Relaxed structures: I-42d CuGaS2(101) on P63/mmc MoTe2(0001)

3 cells of CuGaS2(101) on 8 of MoTe2(0001), with [11-1] along [1-100]; the film is strained by −2.1% and −4.7% in the plane and +3.3% along its normal. The learned potential PET-MAD placed the film on the substrate, for up to three pairs of terminations. DFT then relaxed up to 6 Å on each side of the interface, with the rest of the substrate held and the rest of the film rigid, and the same atoms of each slab alone.

The interface (30 Cu, 30 Ga, 32 Mo, 60 S and 64 Te atoms), relaxed in r2SCAN+rVV10:
216
Lattice="0 6.1415 0 -14.1833 0 0 0 0 64.8" pbc="T T F"
Te -12.415 1.024 6.873
Te -8.869 1.024 6.873
Te -5.324 1.024 6.873
Te -1.778 1.024 6.873
Te -10.642 4.094 6.873
Te -7.097 4.094 6.873
Te -3.551 4.094 6.873
Te -0.005 4.094 6.873
Mo -10.644 2.048 8.663
Mo -7.099 2.048 8.663
Mo -3.553 2.048 8.663
Mo -0.007 2.048 8.663
Mo -12.417 5.119 8.663
Mo -8.871 5.119 8.663
Mo -5.326 5.119 8.663
Mo -1.78 5.119 8.663
Te -12.416 1.024 10.457
Te -8.87 1.024 10.457
Te -5.325 1.024 10.457
Te -1.779 1.024 10.457
Te -10.643 4.094 10.457
Te -7.098 4.094 10.457
Te -3.552 4.094 10.457
Te -0.006 4.094 10.457
Te -10.637 2.047 13.934
Te -7.092 2.047 13.934
Te -3.546 2.047 13.934
Te 0 2.047 13.934
Te -12.41 5.118 13.934
Te -8.865 5.118 13.934
Te -5.319 5.118 13.934
Te -1.773 5.118 13.934
Mo -12.41 1.024 15.73
Mo -8.865 1.024 15.73
Mo -5.319 1.024 15.73
Mo -1.773 1.024 15.73
Mo -10.637 4.094 15.73
Mo -7.092 4.094 15.73
Mo -3.546 4.094 15.73
Mo 0 4.094 15.73
Te -10.637 2.047 17.525
Te -7.092 2.047 17.525
Te -3.546 2.047 17.525
Te 0 2.047 17.525
Te -12.41 5.118 17.525
Te -8.865 5.118 17.525
Te -5.319 5.118 17.525
Te -1.773 5.118 17.525
Te -12.41 1.024 21.054
Te -8.865 1.024 21.054
Te -5.319 1.024 21.054
Te -1.773 1.024 21.054
Te -10.637 4.094 21.054
Te -7.092 4.094 21.054
Te -3.546 4.094 21.054
Te 0 4.094 21.054
Mo -10.637 2.047 22.849
Mo -7.092 2.047 22.849
Mo -3.546 2.047 22.849
Mo 0 2.047 22.849
Mo -12.41 5.118 22.849
Mo -8.865 5.118 22.849
Mo -5.319 5.118 22.849
Mo -1.773 5.118 22.849
Te -12.41 1.024 24.645
Te -8.865 1.024 24.645
Te -5.319 1.024 24.645
Te -1.773 1.024 24.645
Te -10.637 4.094 24.645
Te -7.092 4.094 24.645
Te -3.546 4.094 24.645
Te 0 4.094 24.645
Te -14.139 2.033 28.116
Te -10.615 2.051 28.113
Te -7.041 2.057 28.121
Te -3.508 2.061 28.109
Te -12.361 5.138 28.108
Te -8.817 5.109 28.099
Te -5.282 5.113 28.137
Te -1.742 5.116 28.123
Mo -12.376 1.024 29.937
Mo -8.834 1.013 29.878
Mo -5.252 1.024 29.908
Mo -1.75 1.044 29.904
Mo -14.116 4.084 29.883
Mo -10.59 4.109 29.895
Mo -7.067 4.106 29.931
Mo -3.515 4.085 29.932
Te -1.687 5.114 31.641
Te -7.052 2.011 31.651
Te -3.507 2.05 31.738
Te -14.177 2.054 31.712
Te -10.567 2.071 31.686
Te -12.364 5.101 31.705
Te -8.849 5.139 31.713
Te -5.288 5.136 31.736
Cu -4.933 5.658 34.327
Cu -14.181 1.848 34.441
S -12.135 1.151 34.586
S -7.384 3.248 34.593
S -2.81 5.304 34.612
Cu -9.392 3.851 34.862
Cu -8.134 1.498 35.714
Cu -3.412 3.506 35.706
Cu -12.932 5.598 35.701
S -6.339 0.143 35.934
S -1.595 2.19 35.915
S -11.147 4.233 36.012
Ga -2.19 0.06 36.534
Ga -11.617 2.054 36.546
Ga -6.872 4.162 36.567
S -0.234 5.243 37.247
S -9.645 1.139 37.253
S -4.916 3.199 37.26
Ga -5.386 1.069 37.811
Ga -0.663 3.103 37.808
Ga -10.117 5.157 37.848
S -3.464 0.079 38.419
S -12.921 2.106 38.415
S -8.188 4.154 38.426
Cu -13.428 0.009 39.067
Cu -8.682 2.054 39.081
Cu -3.948 4.118 39.083
S -6.761 1.02 39.636
S -2.033 3.07 39.636
S -11.505 5.121 39.649
Cu -2.537 0.947 40.272
Cu -11.992 2.994 40.272
Cu -7.264 5.041 40.272
S -10.038 2.041 40.878
S -5.31 4.088 40.878
S -0.582 6.136 40.878
Ga -5.822 1.986 41.475
Ga -1.094 4.033 41.475
Ga -10.55 6.08 41.475
S -3.878 1.008 42.088
S -13.333 3.055 42.088
S -8.605 5.102 42.088
Ga -13.848 0.959 42.727
Ga -9.12 3.006 42.727
Ga -4.392 5.053 42.727
S -7.184 2.001 43.304
S -2.457 4.048 43.304
S -11.912 6.095 43.304
Cu -3.003 1.955 43.951
Cu -12.458 4.002 43.951
Cu -7.73 6.049 43.951
S -1.058 0.96 44.53
S -10.514 3.007 44.53
S -5.786 5.055 44.53
Cu -11.025 0.9 45.158
Cu -6.297 2.947 45.158
Cu -1.57 4.995 45.158
S -4.343 1.995 45.764
S -13.799 4.042 45.764
S -9.071 6.089 45.764
Ga -0.127 1.939 46.362
Ga -9.583 3.986 46.362
Ga -4.855 6.033 46.362
S -12.366 0.961 46.974
S -7.638 3.009 46.974
S -2.911 5.056 46.974
Ga -8.153 0.913 47.613
Ga -3.425 2.96 47.613
Ga -12.88 5.007 47.613
S -1.49 1.954 48.19
S -10.945 4.001 48.19
S -6.217 6.048 48.19
Cu -11.491 1.908 48.837
Cu -6.763 3.955 48.837
Cu -2.036 6.003 48.837
S -9.547 0.914 49.416
S -4.819 2.961 49.416
S -0.091 5.008 49.416
Cu -5.33 0.854 50.045
Cu -0.603 2.901 50.045
Cu -10.058 4.948 50.045
S -12.831 1.948 50.651
S -8.104 3.995 50.651
S -3.376 6.042 50.651
Ga -8.616 1.892 51.248
Ga -3.888 3.939 51.248
Ga -13.343 5.987 51.248
S -6.671 0.915 51.861
S -1.944 2.962 51.861
S -11.399 5.009 51.861
Ga -2.458 0.866 52.499
Ga -11.913 2.913 52.499
Ga -7.186 4.96 52.499
S -9.982 1.884 53.068
S -5.254 3.931 53.068
S -0.526 5.978 53.068
Cu -5.714 1.817 53.727
Cu -0.986 3.864 53.727
Cu -10.441 5.912 53.727
S -3.805 0.779 54.318
S -13.261 2.826 54.318
S -8.533 4.873 54.318
Cu -13.902 0.728 54.995
Cu -9.174 2.775 54.995
Cu -4.446 4.822 54.995
S -7.179 1.773 55.442
S -2.451 3.82 55.442
S -11.907 5.867 55.442
Ga -2.832 1.688 56.2
Ga -12.288 3.736 56.2
Ga -7.56 5.783 56.2
Ga -10.474 0.716 56.811
Ga -5.746 2.763 56.811
Ga -1.018 4.81 56.811
S -0.884 0.852 56.931
S -10.339 2.899 56.931
S -5.612 4.947 56.931
S -4.226 1.719 57.948
S -13.682 3.766 57.948
S -8.954 5.814 57.948

The strained slab of I-42d CuGaS2(101) alone (30 Cu, 30 Ga and 60 S atoms), relaxed in r2SCAN+rVV10:
120
Lattice="0 6.1415 0 -14.1833 0 0 0 0 38.4" pbc="T T F"
S -12.126 1.209 7.439
S -7.399 3.256 7.438
S -2.67 5.304 7.439
Cu -14.075 1.78 7.996
Cu -9.348 3.827 7.995
Cu -4.619 5.875 7.996
Cu -8.159 1.581 8.681
Cu -3.431 3.629 8.681
Cu -12.886 5.676 8.681
S -6.417 0.158 9.051
S -1.689 2.205 9.051
S -11.145 4.252 9.051
Ga -2.171 0.001 9.479
Ga -11.627 2.048 9.478
Ga -6.899 4.095 9.477
S -9.657 1.14 10.236
S -4.929 3.187 10.236
S -0.201 5.234 10.236
Ga -5.368 1.059 10.88
Ga -0.64 3.107 10.881
Ga -10.096 5.154 10.881
S -3.434 0.046 11.414
S -12.889 2.094 11.414
S -8.161 4.141 11.413
Cu -13.421 0.006 12.074
Cu -8.693 2.053 12.074
Cu -3.966 4.1 12.074
S -6.77 1.015 12.668
S -2.042 3.062 12.668
S -11.498 5.109 12.668
Cu -2.524 0.926 13.285
Cu -11.979 2.973 13.285
Cu -7.252 5.02 13.285
S -10.025 2.02 13.891
S -5.297 4.067 13.891
S -0.569 6.115 13.891
Ga -5.809 1.964 14.488
Ga -1.081 4.012 14.488
Ga -10.537 6.059 14.488
S -3.865 0.987 15.101
S -13.32 3.034 15.101
S -8.593 5.081 15.101
Ga -13.835 0.938 15.739
Ga -9.107 2.985 15.739
Ga -4.379 5.032 15.739
S -7.172 1.98 16.316
S -2.444 4.027 16.316
S -11.899 6.074 16.316
Cu -2.99 1.934 16.964
Cu -12.445 3.981 16.964
Cu -7.718 6.028 16.964
S -1.046 0.939 17.542
S -10.501 2.986 17.542
S -5.773 5.034 17.542
Cu -11.012 0.879 18.171
Cu -6.285 2.926 18.171
Cu -1.557 4.974 18.171
S -4.33 1.974 18.777
S -13.786 4.021 18.777
S -9.058 6.068 18.777
Ga -0.114 1.918 19.375
Ga -9.57 3.965 19.375
Ga -4.842 6.012 19.375
S -12.353 0.94 19.987
S -7.626 2.987 19.987
S -2.898 5.035 19.987
Ga -8.14 0.891 20.626
Ga -3.412 2.939 20.626
Ga -12.868 4.986 20.626
S -1.477 1.933 21.203
S -10.932 3.98 21.203
S -6.205 6.027 21.203
Cu -11.478 1.887 21.85
Cu -6.751 3.934 21.85
Cu -2.023 5.982 21.85
S -9.534 0.893 22.429
S -4.806 2.94 22.429
S -0.079 4.987 22.429
Cu -5.317 0.833 23.058
Cu -0.59 2.88 23.058
Cu -10.045 4.927 23.058
S -12.819 1.927 23.664
S -8.091 3.974 23.664
S -3.363 6.021 23.664
Ga -8.603 1.871 24.261
Ga -3.875 3.918 24.261
Ga -13.33 5.966 24.261
S -6.659 0.894 24.874
S -1.931 2.941 24.874
S -11.386 4.988 24.874
Ga -2.445 0.845 25.512
Ga -11.9 2.892 25.512
Ga -7.173 4.939 25.512
S -9.969 1.863 26.081
S -5.241 3.91 26.081
S -0.513 5.957 26.081
Cu -5.701 1.796 26.739
Cu -0.973 3.843 26.739
Cu -10.429 5.891 26.739
S -3.792 0.758 27.331
S -13.248 2.805 27.331
S -8.52 4.852 27.331
Cu -13.889 0.707 28.008
Cu -9.161 2.754 28.008
Cu -4.434 4.801 28.008
S -7.166 1.752 28.455
S -2.438 3.799 28.455
S -11.894 5.846 28.455
Ga -2.819 1.667 29.213
Ga -12.275 3.715 29.213
Ga -7.547 5.762 29.213
Ga -10.461 0.695 29.824
Ga -5.733 2.742 29.824
Ga -1.006 4.789 29.824
S -0.871 0.831 29.944
S -10.327 2.878 29.944
S -5.599 4.926 29.944
S -4.214 1.698 30.961
S -13.669 3.745 30.961
S -8.941 5.793 30.961

The interface (30 Cu, 30 Ga, 32 Mo, 60 S and 64 Te atoms), relaxed in r2SCAN+rVV10:
216
Lattice="0 6.1415 0 -14.1833 0 0 0 0 64.8" pbc="T T F"
Te -12.415 1.024 6.703
Te -8.869 1.024 6.703
Te -5.324 1.024 6.703
Te -1.778 1.024 6.703
Te -10.642 4.094 6.703
Te -7.097 4.094 6.703
Te -3.551 4.094 6.703
Te -0.005 4.094 6.703
Mo -10.644 2.048 8.493
Mo -7.099 2.048 8.493
Mo -3.553 2.048 8.493
Mo -0.007 2.048 8.493
Mo -12.417 5.119 8.493
Mo -8.871 5.119 8.493
Mo -5.326 5.119 8.493
Mo -1.78 5.119 8.493
Te -12.416 1.024 10.286
Te -8.87 1.024 10.286
Te -5.325 1.024 10.286
Te -1.779 1.024 10.286
Te -10.643 4.094 10.286
Te -7.098 4.094 10.286
Te -3.552 4.094 10.286
Te -0.006 4.094 10.286
Te -10.637 2.047 13.764
Te -7.092 2.047 13.764
Te -3.546 2.047 13.764
Te 0 2.047 13.764
Te -12.41 5.118 13.764
Te -8.865 5.118 13.764
Te -5.319 5.118 13.764
Te -1.773 5.118 13.764
Mo -12.41 1.024 15.56
Mo -8.865 1.024 15.56
Mo -5.319 1.024 15.56
Mo -1.773 1.024 15.56
Mo -10.637 4.094 15.56
Mo -7.092 4.094 15.56
Mo -3.546 4.094 15.56
Mo 0 4.094 15.56
Te -10.637 2.047 17.355
Te -7.092 2.047 17.355
Te -3.546 2.047 17.355
Te 0 2.047 17.355
Te -12.41 5.118 17.355
Te -8.865 5.118 17.355
Te -5.319 5.118 17.355
Te -1.773 5.118 17.355
Te -12.41 1.024 20.884
Te -8.865 1.024 20.884
Te -5.319 1.024 20.884
Te -1.773 1.024 20.884
Te -10.637 4.094 20.884
Te -7.092 4.094 20.884
Te -3.546 4.094 20.884
Te 0 4.094 20.884
Mo -10.637 2.047 22.679
Mo -7.092 2.047 22.679
Mo -3.546 2.047 22.679
Mo 0 2.047 22.679
Mo -12.41 5.118 22.679
Mo -8.865 5.118 22.679
Mo -5.319 5.118 22.679
Mo -1.773 5.118 22.679
Te -12.41 1.024 24.475
Te -8.865 1.024 24.475
Te -5.319 1.024 24.475
Te -1.773 1.024 24.475
Te -10.637 4.094 24.475
Te -7.092 4.094 24.475
Te -3.546 4.094 24.475
Te 0 4.094 24.475
Te -14.116 2.02 27.948
Te -7.031 2.022 27.94
Te -3.465 2.033 27.942
Te -12.337 5.091 27.949
Te -8.802 5.095 27.944
Te -5.249 5.086 27.939
Te -1.709 5.1 27.95
Te -10.572 2.015 27.953
Mo -12.347 0.996 29.747
Mo -8.798 0.993 29.747
Mo -5.239 1.002 29.714
Mo -1.705 1.004 29.746
Mo -14.117 4.071 29.731
Mo -10.56 4.061 29.741
Mo -7.032 4.074 29.732
Mo -3.476 4.072 29.748
Te -14.119 2.038 31.534
Te -10.577 2.011 31.539
Te -6.995 2.018 31.505
Te -3.485 2.019 31.537
Te -12.334 5.072 31.517
Te -8.796 5.092 31.548
Te -5.265 5.106 31.51
Te -1.695 5.097 31.537
S -13.289 0.338 34.643
S -8.598 2.396 34.648
S -3.798 4.402 34.632
S -2.203 1.268 35.627
S -11.669 3.334 35.615
S -6.938 5.384 35.617
Ga -8.753 0.483 35.654
Ga -4.01 2.515 35.668
Ga -13.472 4.585 35.677
Ga -12.28 1.317 36.375
Ga -7.553 3.361 36.367
Ga -2.817 5.389 36.375
S -10.413 0.174 37.091
S -5.687 2.221 37.088
S -0.951 4.261 37.104
Cu -6.182 0.071 37.595
Cu -1.453 2.11 37.598
Cu -10.91 4.166 37.592
S -13.636 1.221 38.229
S -8.91 3.271 38.222
S -4.185 5.313 38.221
Cu -9.402 1.156 38.852
Cu -4.676 3.199 38.853
Cu -14.124 5.249 38.859
S -7.467 0.151 39.469
S -2.74 2.196 39.47
S -12.19 4.244 39.469
Ga -3.239 0.084 40.064
Ga -12.692 2.135 40.068
Ga -7.966 4.181 40.066
S -10.744 1.147 40.68
S -6.016 3.194 40.68
S -1.288 5.241 40.68
Ga -6.53 1.098 41.318
Ga -1.802 3.145 41.318
Ga -11.258 5.193 41.318
S -4.595 0.093 41.895
S -14.05 2.14 41.895
S -9.323 4.187 41.895
Cu -0.413 0.047 42.543
Cu -9.869 2.094 42.543
Cu -5.141 4.141 42.543
S -7.924 1.099 43.121
S -3.197 3.147 43.121
S -12.652 5.194 43.121
Cu -3.708 1.04 43.75
Cu -13.163 3.087 43.75
Cu -8.436 5.134 43.75
S -1.754 0.086 44.356
S -11.209 2.134 44.356
S -6.481 4.181 44.356
Ga -11.721 0.031 44.954
Ga -6.993 2.078 44.954
Ga -2.265 4.125 44.954
S -5.049 1.1 45.566
S -0.321 3.148 45.566
S -9.777 5.195 45.566
Ga -0.835 1.052 46.205
Ga -10.291 3.099 46.205
Ga -5.563 5.146 46.205
S -13.083 0.046 46.782
S -8.355 2.093 46.782
S -3.628 4.14 46.782
Cu -8.902 0 47.429
Cu -4.174 2.047 47.429
Cu -13.629 4.095 47.429
S -2.229 1.053 48.008
S -11.685 3.1 48.008
S -6.957 5.147 48.008
Cu -12.196 0.993 48.637
Cu -7.469 3.04 48.637
Cu -2.741 5.087 48.637
S -10.242 0.04 49.243
S -5.514 2.087 49.243
S -0.786 4.134 49.243
Ga -1.298 2.031 49.84
Ga -10.754 4.079 49.84
Ga -6.026 6.126 49.84
S -13.537 1.054 50.453
S -8.81 3.101 50.453
S -4.082 5.148 50.453
Ga -9.324 1.005 51.091
Ga -4.596 3.052 51.091
Ga -14.052 5.099 51.091
S -7.388 -0.001 51.668
S -2.661 2.047 51.668
S -12.116 4.094 51.668
Cu -12.662 2.001 52.316
Cu -7.935 4.048 52.316
Cu -3.207 6.095 52.316
S -10.718 1.006 52.894
S -5.99 3.053 52.894
S -1.262 5.1 52.894
Cu -6.469 0.928 53.51
Cu -1.741 2.975 53.51
Cu -11.197 5.022 53.51
S -13.978 2.02 54.147
S -9.251 4.067 54.147
S -4.523 6.114 54.147
Ga -9.736 1.954 54.707
Ga -5.008 4.001 54.707
Ga -0.281 6.048 54.707
S -7.816 0.904 55.316
S -3.088 2.951 55.316
S -12.544 4.999 55.316
Ga -3.67 0.887 56.096
Ga -13.125 2.934 56.096
Ga -8.397 4.981 56.096
S -11.161 1.798 56.495
S -6.433 3.845 56.495
S -1.705 5.892 56.495
Cu -6.423 1.624 56.896
Cu -1.695 3.671 56.896
Cu -11.151 5.718 56.896
Cu -0.811 1.353 57.544
Cu -10.267 3.401 57.544
Cu -5.539 5.448 57.544
S -4.638 1.116 58.121
S -14.094 3.163 58.121
S -9.366 5.21 58.121

The strained slab of I-42d CuGaS2(101) alone (30 Cu, 30 Ga and 60 S atoms), relaxed in r2SCAN+rVV10:
120
Lattice="0 6.1415 0 -14.1833 0 0 0 0 38.4" pbc="T T F"
S -13.231 0.301 7.428
S -8.503 2.348 7.428
S -3.776 4.396 7.428
Ga -8.727 0.494 8.526
S -2.202 1.279 8.493
Ga -3.998 2.543 8.526
S -11.658 3.325 8.493
Ga -13.454 4.589 8.526
S -6.93 5.372 8.493
Ga -12.28 1.296 9.192
Ga -7.553 3.342 9.192
Ga -2.824 5.391 9.192
S -10.405 0.176 9.934
S -5.676 2.223 9.934
S -0.949 4.271 9.934
Cu -6.164 0.075 10.457
Cu -1.436 2.124 10.458
Cu -10.892 4.17 10.457
S -13.625 1.209 11.059
S -8.897 3.255 11.059
S -4.169 5.303 11.058
Cu -9.39 1.147 11.702
Cu -4.662 3.195 11.702
Cu -14.117 5.242 11.702
S -7.459 0.138 12.318
S -2.731 2.185 12.318
S -12.187 4.232 12.318
Ga -3.225 0.07 12.908
Ga -12.681 2.117 12.908
Ga -7.953 4.164 12.908
S -10.732 1.131 13.525
S -6.004 3.178 13.525
S -1.276 5.225 13.525
Ga -6.518 1.082 14.164
Ga -1.79 3.129 14.164
Ga -11.246 5.177 14.164
S -4.583 0.077 14.741
S -14.038 2.124 14.741
S -9.31 4.171 14.741
Cu -0.401 0.031 15.388
Cu -9.857 2.078 15.388
Cu -5.129 4.125 15.388
S -7.912 1.083 15.967
S -3.184 3.131 15.967
S -12.64 5.178 15.967
Cu -3.696 1.024 16.596
Cu -13.151 3.071 16.596
Cu -8.423 5.118 16.596
S -1.741 0.07 17.202
S -11.197 2.118 17.202
S -6.469 4.165 17.202
Ga -11.709 0.015 17.799
Ga -6.981 2.062 17.799
Ga -2.253 4.109 17.799
S -5.037 1.084 18.412
S -0.309 3.132 18.412
S -9.764 5.179 18.412
Ga -0.823 1.036 19.05
Ga -10.279 3.083 19.05
Ga -5.551 5.13 19.05
S -13.071 0.03 19.627
S -8.343 2.077 19.627
S -3.616 4.124 19.627
Cu -4.162 2.031 20.275
Cu -13.617 4.079 20.275
Cu -8.889 6.126 20.275
S -2.217 1.037 20.853
S -11.673 3.084 20.853
S -6.945 5.131 20.853
Cu -12.184 0.977 21.482
Cu -7.456 3.024 21.482
Cu -2.729 5.071 21.482
S -10.23 0.024 22.088
S -5.502 2.071 22.088
S -0.774 4.118 22.088
Ga -1.286 2.015 22.686
Ga -10.741 4.062 22.686
Ga -6.014 6.11 22.686
S -13.525 1.038 23.298
S -8.797 3.085 23.298
S -4.07 5.132 23.298
Ga -9.312 0.989 23.937
Ga -4.584 3.036 23.937
Ga -14.039 5.083 23.937
S -2.648 2.031 24.514
S -12.104 4.078 24.514
S -7.376 6.125 24.514
Cu -12.65 1.985 25.161
Cu -7.922 4.032 25.161
Cu -3.195 6.079 25.161
S -10.706 0.99 25.74
S -5.978 3.037 25.74
S -1.25 5.084 25.74
Cu -6.457 0.912 26.355
Cu -1.729 2.959 26.355
Cu -11.185 5.007 26.355
S -13.966 2.004 26.993
S -9.238 4.051 26.993
S -4.51 6.098 26.993
Ga -9.724 1.938 27.553
Ga -4.996 3.985 27.553
Ga -0.268 6.032 27.553
S -7.804 0.888 28.162
S -3.076 2.936 28.162
S -12.532 4.983 28.162
Ga -3.657 0.871 28.942
Ga -13.113 2.918 28.942
Ga -8.385 4.965 28.942
S -11.148 1.782 29.34
S -6.42 3.829 29.34
S -1.693 5.876 29.34
Cu -6.411 1.608 29.741
Cu -1.683 3.655 29.741
Cu -11.139 5.702 29.741
Cu -0.799 1.337 30.389
Cu -10.254 3.384 30.389
Cu -5.527 5.432 30.389
S -4.626 1.1 30.967
S -14.081 3.147 30.967
S -9.354 5.194 30.967
